Relaxed point defects in Hg4BeSe5 (I-4)

Each is one defect in a periodic cell, named by the atoms that it adds and removes. Nearby atoms may have rearranged, and its site needn't be the most stable one. Unless it was free, the lattice is the bulk crystal's, which may come from another functional.

As in place of one Se atom (AsBe5Hg20Se24, charge -1), loosely relaxed in r2SCAN+rVV10:
50
Lattice="0 9.3359 -5.9569 9.3359 0 -5.9569 -4.6679 -4.6679 -8.9354" pbc="T T T"
Hg 3.756 2.013 -17.845
Se -0.008 4.67 -16.374
Se 5.485 2.982 -16.12
Se 3.862 6.312 -16.134
Hg 2.73 -0.743 -14.856
Hg 1.01 2.726 -14.861
Be 4.65 4.656 -14.885
Se 3.028 3.865 -13.572
Se -2.995 5.413 -13.631
Se 6.343 5.458 -13.636
As 4.661 -0.026 -13.412
Se 0.792 -1.682 -13.217
Se -0.772 1.664 -13.194
Hg 5.454 -1.941 -12.006
Hg 1.959 -3.711 -11.915
Be 0.023 -0.016 -11.944
Hg 3.946 1.858 -11.934
Hg -1.984 3.689 -11.903
Hg 7.352 3.718 -11.909
Hg 1.948 5.613 -11.935
Hg 5.616 7.368 -11.923
Se -1.658 -0.787 -10.698
Se 1.687 0.809 -10.698
Se 7.658 8.548 -10.661
Se -0.004 4.66 -10.424
Se 3.852 6.364 -10.219
Se 5.48 3.02 -10.139
Hg 2.625 -0.954 -8.985
Hg 0.954 2.662 -8.956
Be 4.637 4.707 -8.953
Hg -0.961 6.671 -8.977
Hg -0.998 -2.676 -8.945
Hg -2.752 0.786 -8.856
Hg 6.672 0.908 -8.915
Hg 2.669 8.408 -8.923
Se 2.982 3.885 -7.685
Se 6.305 5.516 -7.719
Se 4.636 -0.018 -7.484
Se 0.756 -1.665 -7.223
Se -0.78 1.684 -7.225
Se 8.515 1.687 -7.185
Se 0.774 7.637 -7.223
Hg 3.734 1.969 -5.983
Be -0.018 0.018 -5.948
Hg 1.966 5.593 -5.933
Se -1.707 -0.8 -4.733
Se 1.672 0.799 -4.703
Se -0.007 4.666 -4.442
Hg 0.926 2.662 -2.94
Be 0.002 -0.001 -0.023

As in place of one Se atom (AsBe5Hg20Se24, charge +1), loosely relaxed in r2SCAN+rVV10:
50
Lattice="0 9.3359 -5.9569 9.3359 0 -5.9569 -4.6679 -4.6679 -8.9354" pbc="T T T"
Hg 3.917 1.954 -17.884
Se 0.002 4.815 -16.496
Se 5.484 2.906 -16.018
Se 4.161 -2.691 -15.739
Hg 0.721 2.883 -14.937
Be 4.699 4.66 -14.89
Hg 2.131 -0.331 -14.787
Be -4.426 4.743 -14.792
As 4.496 -0.928 -14.025
Se 2.95 3.871 -13.707
Se 6.362 5.499 -13.641
Se -2.703 5.22 -13.523
Se -0.758 1.614 -13.196
Se 0.737 -1.777 -13.147
Hg 5.636 -2.129 -12.01
Be 0.048 -0.063 -11.956
Hg 7.471 3.789 -11.995
Hg 1.934 5.655 -11.986
Hg 2.124 -3.806 -11.936
Hg 5.768 7.393 -11.873
Hg 3.441 2.297 -11.73
Hg -1.864 3.5 -11.658
Se -1.616 -0.696 -10.666
Se 1.755 0.68 -10.653
Se 7.833 8.529 -10.665
Se 0.097 4.664 -10.362
Se 5.483 3.082 -10.275
Se 3.874 6.363 -10.323
Se 3.927 -2.999 -10.158
Hg 6.26 0.794 -9.241
Hg -1.004 -2.61 -8.966
Be 4.603 4.722 -8.997
Hg 2.749 8.358 -8.994
Hg 0.898 2.57 -8.922
Hg -0.896 6.646 -8.908
Hg 2.791 -1.003 -8.789
Hg -2.972 0.659 -8.735
Se 6.226 5.729 -7.867
Se 2.927 3.941 -7.734
Se 4.715 0.084 -7.321
Se -0.923 1.618 -7.281
Se 0.832 7.756 -7.257
Se 0.757 -1.633 -7.222
Be -0.046 0.053 -5.977
Hg 3.576 2.131 -5.961
Hg 1.897 5.668 -5.947
Se -1.698 -0.833 -4.727
Se 1.633 0.795 -4.705
Se 0.042 4.573 -4.421
Hg 1.086 2.592 -2.877

As in place of one Se atom (AsBe10Hg40Se49, atomic moments summing to 0.7 μB), relaxed in r2SCAN+rVV10:
100
Lattice="9.3359 9.3359 -5.9569 14.0038 -4.6679 -2.9785 0 -9.3359 -11.9139" pbc="T T T"
Se 21.661 -5.439 -19.603
Hg 20.646 -3.696 -17.884
Hg 14.944 -2.027 -17.883
Hg 16.669 -5.619 -17.836
Se 17.043 -10.142 -16.659
Se 16.974 -0.793 -16.622
Se 18.679 -4.662 -16.387
Se 9.337 -4.647 -16.376
Se 14.817 -6.375 -16.109
Se 13.205 -2.99 -16.139
Be 14 -13.974 -14.895
Hg 12.07 -10.069 -14.861
Hg 10.3 -6.634 -14.909
Be 13.996 -4.68 -14.894
Hg 17.735 -2.679 -14.907
Hg 8.399 -2.645 -14.902
Hg 21.342 -0.956 -14.895
Hg 12.01 -0.91 -14.904
Hg 15.98 0.927 -14.886
Hg 15.922 -8.616 -14.831
Se 6.371 -3.889 -13.656
Se 12.352 -5.497 -13.614
Se 15.691 -3.899 -13.649
Se 4.669 -9.35 -13.391
As 13.987 -9.331 -13.385
Se 14.001 -0.015 -13.395
Se 10.133 -10.989 -13.187
Se 8.562 -7.656 -13.179
Se 10.142 -1.689 -13.165
Se 19.449 -1.681 -13.166
Se 8.547 1.646 -13.155
Se 17.875 1.678 -13.167
Be 9.317 -9.347 -11.912
Hg 3.733 -7.362 -11.919
Hg 13.12 -7.437 -11.874
Hg 16.698 -5.662 -11.941
Hg 7.352 -5.624 -11.913
Hg 11.331 -3.758 -11.912
Hg 5.607 -1.999 -11.947
Hg 14.973 -2.012 -11.935
Be 9.341 -0.025 -11.892
Be 18.669 0.004 -11.917
Hg 13.092 1.972 -11.9
Hg 22.421 1.993 -11.923
Se 7.656 -0.809 -10.661
Se 16.992 -0.779 -10.658
Se 11.026 0.774 -10.658
Se 20.367 0.779 -10.675
Se 1.662 -8.509 -10.647
Se 10.985 -8.544 -10.637
Se 9.335 -4.66 -10.425
Se 9.336 4.676 -10.439
Se 5.461 -6.349 -10.191
Se 14.811 -6.334 -10.171
Se 3.888 -3.016 -10.226
Se 13.222 -2.983 -10.197
Se 14.797 2.977 -10.161
Hg 17.745 -2.68 -8.957
Hg 10.282 2.686 -8.968
Hg 19.631 2.674 -8.967
Hg 0.869 -6.557 -8.929
Hg 10.267 -6.634 -8.925
Be 4.678 -4.659 -8.939
Be 13.996 -4.649 -8.928
Hg 8.394 -2.682 -8.925
Hg 12.032 -0.939 -8.912
Hg 6.634 0.921 -8.942
Hg 15.993 0.912 -8.887
Be 14.003 4.673 -8.934
Se 3.024 -5.484 -7.674
Se 12.327 -5.445 -7.673
Se 6.359 -3.9 -7.677
Se 15.688 -3.871 -7.686
Se 12.322 3.885 -7.686
Se 15.698 5.44 -7.689
Se 4.651 -0.01 -7.453
Se 14 0.002 -7.409
Se 8.537 1.678 -7.251
Se 10.125 -1.683 -7.209
Se 17.906 1.697 -7.217
Se 10.132 7.679 -7.209
Hg 2.014 -3.755 -5.967
Hg 5.613 -1.996 -5.985
Be 9.299 0.002 -5.991
Hg 7.373 3.719 -5.959
Hg 11.319 5.611 -5.958
Hg 7.345 -5.62 -5.926
Hg 11.335 -3.723 -5.924
Hg 14.943 -2.012 -5.936
Hg 13.098 2.03 -5.941
Se 10.978 0.819 -4.763
Se 7.642 -0.783 -4.713
Se 9.334 -4.66 -4.458
Se 5.475 2.982 -4.253
Se 3.888 -2.988 -4.236
Se 13.195 -2.944 -4.203
Hg 8.411 -2.66 -2.987
Hg 2.691 -0.94 -2.986
Hg 6.655 0.936 -2.958
Be 4.701 4.675 -3.017

One interstitial H atom (Be5HHg20Se25, charge +1), loosely relaxed in r2SCAN+rVV10:
51
Lattice="0 9.3359 -5.9569 9.3359 0 -5.9569 -4.6679 -4.6679 -8.9354" pbc="T T T"
Hg 3.733 1.975 -17.879
Se -0.003 4.705 -16.41
Se 5.475 2.978 -16.156
Se 3.886 6.299 -16.153
Hg 2.718 -0.99 -14.929
Hg 0.884 2.78 -14.895
Be 4.708 4.641 -14.906
Be -4.628 4.66 -14.898
Se 6.346 5.494 -13.651
Se 2.985 3.971 -13.629
Se -2.949 5.437 -13.646
Se 4.78 -0.131 -13.456
Se 0.848 -1.676 -13.169
Se -0.765 1.656 -13.17
Hg 3.273 1.703 -12.464
Hg 7.492 3.796 -12.056
Hg 1.998 -3.763 -11.937
Hg 5.666 -2.082 -11.854
Be 0.009 -0.027 -11.914
Hg -1.98 3.69 -11.933
Hg 5.629 7.378 -11.899
Hg 1.981 5.659 -11.795
H 4.614 2.476 -10.762
Se -1.659 -0.809 -10.665
Se 7.702 8.534 -10.667
Se 1.669 0.761 -10.631
Se -0.004 4.624 -10.429
Se 3.928 6.363 -10.162
Se 5.761 3.093 -10.008
Hg -2.631 0.973 -8.973
Hg -0.917 -2.666 -8.916
Hg 2.734 -0.995 -8.943
Hg 1.013 2.72 -8.917
Be 4.721 4.737 -8.866
Hg -0.885 6.619 -8.936
Hg 2.679 8.406 -8.934
Hg 6.742 0.699 -8.835
Se 3.043 3.897 -7.665
Se 6.382 5.51 -7.61
Se 4.663 0.006 -7.438
Se 0.837 -1.682 -7.22
Se -0.744 1.66 -7.246
Se 8.599 1.652 -7.225
Se 0.819 7.649 -7.215
Be 0.052 0.002 -5.987
Hg 3.771 2.02 -5.935
Hg 1.993 5.613 -5.937
Se -1.616 -0.833 -4.737
Se 1.719 0.784 -4.732
Se 0.027 4.653 -4.453
Hg 0.99 2.653 -3.005

One interstitial H atom (Be5HHg20Se25, charge -1), loosely relaxed in r2SCAN+rVV10:
51
Lattice="0 9.3359 -5.9569 9.3359 0 -5.9569 -4.6679 -4.6679 -8.9354" pbc="T T T"
Be 4.614 4.715 -20.676
Hg 3.694 1.969 -17.93
Se -0.255 4.585 -16.482
Se 5.414 2.954 -16.177
Hg 0.916 2.724 -14.979
Hg 2.707 -0.941 -14.875
Be 4.662 4.665 -14.943
Se 6.456 5.464 -13.842
Se 2.961 3.894 -13.695
Se -3.016 5.539 -13.55
Se 4.678 0.008 -13.393
Se 0.779 -1.663 -13.186
Se -0.768 1.66 -13.2
Hg 5.8 7.287 -12.07
Hg 3.694 2.018 -11.969
Hg -2.046 3.67 -11.957
Hg 7.322 3.818 -11.989
Be 0.003 0.002 -11.927
Hg 1.791 -3.739 -11.825
Hg 5.613 -1.922 -11.801
Hg 2.032 5.587 -11.828
Se -1.669 -0.808 -10.662
Se 1.706 0.752 -10.67
Se 7.573 8.621 -10.562
Se -0.013 4.55 -10.514
Se 5.494 2.944 -10.251
Se 4.116 6.257 -10.345
Se 3.804 -3.013 -10.214
H 1.211 7.293 -9.9
Hg 2.51 8.213 -9.098
Hg 0.974 2.653 -8.953
Be 4.736 4.634 -9.014
Hg -0.625 6.699 -9.049
Hg -0.926 -2.726 -8.931
Hg 2.701 -0.944 -8.882
Hg -2.688 0.927 -8.947
Hg 6.625 0.942 -8.908
Se 2.988 3.954 -7.758
Se 6.351 5.427 -7.681
Se 4.673 0.013 -7.407
Se -0.812 1.705 -7.263
Se 0.781 -1.691 -7.202
Se 8.533 1.659 -7.173
Se 0.698 7.695 -6.937
Be -0.003 0.067 -5.998
Hg 3.7 2.087 -6.017
Hg 1.948 5.607 -5.93
Se 1.662 0.951 -4.799
Se -1.656 -0.73 -4.692
Se -0.035 4.629 -4.456
Hg 0.926 2.655 -2.943

One interstitial H atom (Be5HHg20Se25, atomic moments summing to 0.7 μB), loosely relaxed in r2SCAN+rVV10:
51
Lattice="0 9.3359 -5.9569 9.3359 0 -5.9569 -4.6679 -4.6679 -8.9354" pbc="T T T"
Hg 3.73 1.97 -17.897
Se -0.179 4.61 -16.461
Se 5.449 2.967 -16.167
Hg 0.923 2.689 -14.964
Hg 2.691 -0.931 -14.884
Be 4.66 4.667 -14.946
Be 4.617 -4.611 -14.812
Se 6.408 5.478 -13.785
Se 2.973 3.871 -13.703
Se -3.019 5.511 -13.6
Se 4.675 -0.002 -13.408
Se 0.777 -1.663 -13.186
Se -0.773 1.691 -13.179
Hg 3.709 1.996 -11.963
Hg 7.32 3.799 -11.987
Hg 5.745 7.34 -12.042
Hg 1.85 -3.737 -11.877
Be -0.001 0.011 -11.929
Hg -2.025 3.727 -11.933
Hg 2.032 5.581 -11.915
Hg 5.597 -1.951 -11.843
Se -1.679 -0.791 -10.672
Se 1.688 0.779 -10.673
Se 7.617 8.581 -10.603
Se 0.014 4.619 -10.486
Se 4.022 6.303 -10.311
Se 3.811 -3.01 -10.217
Se 5.47 2.979 -10.248
H 1.24 7.393 -9.777
Be 4.701 4.655 -8.994
Hg -0.738 6.674 -9.016
Hg 2.583 8.248 -8.982
Hg -0.962 -2.698 -8.948
Hg 2.664 -0.944 -8.919
Hg -2.684 0.923 -8.933
Hg 6.621 0.951 -8.941
Hg 0.955 2.666 -8.944
Se 2.993 3.913 -7.735
Se 6.353 5.44 -7.701
Se 4.656 0.004 -7.458
Se 0.773 -1.7 -7.216
Se -0.803 1.695 -7.242
Se 8.522 1.672 -7.21
Se 0.72 7.639 -6.998
Be -0.003 0.032 -5.993
Hg 3.728 2.018 -6.004
Hg 1.997 5.531 -5.895
Se 1.677 0.861 -4.757
Se -1.663 -0.763 -4.701
Se -0.034 4.638 -4.469
Hg 0.936 2.662 -2.964
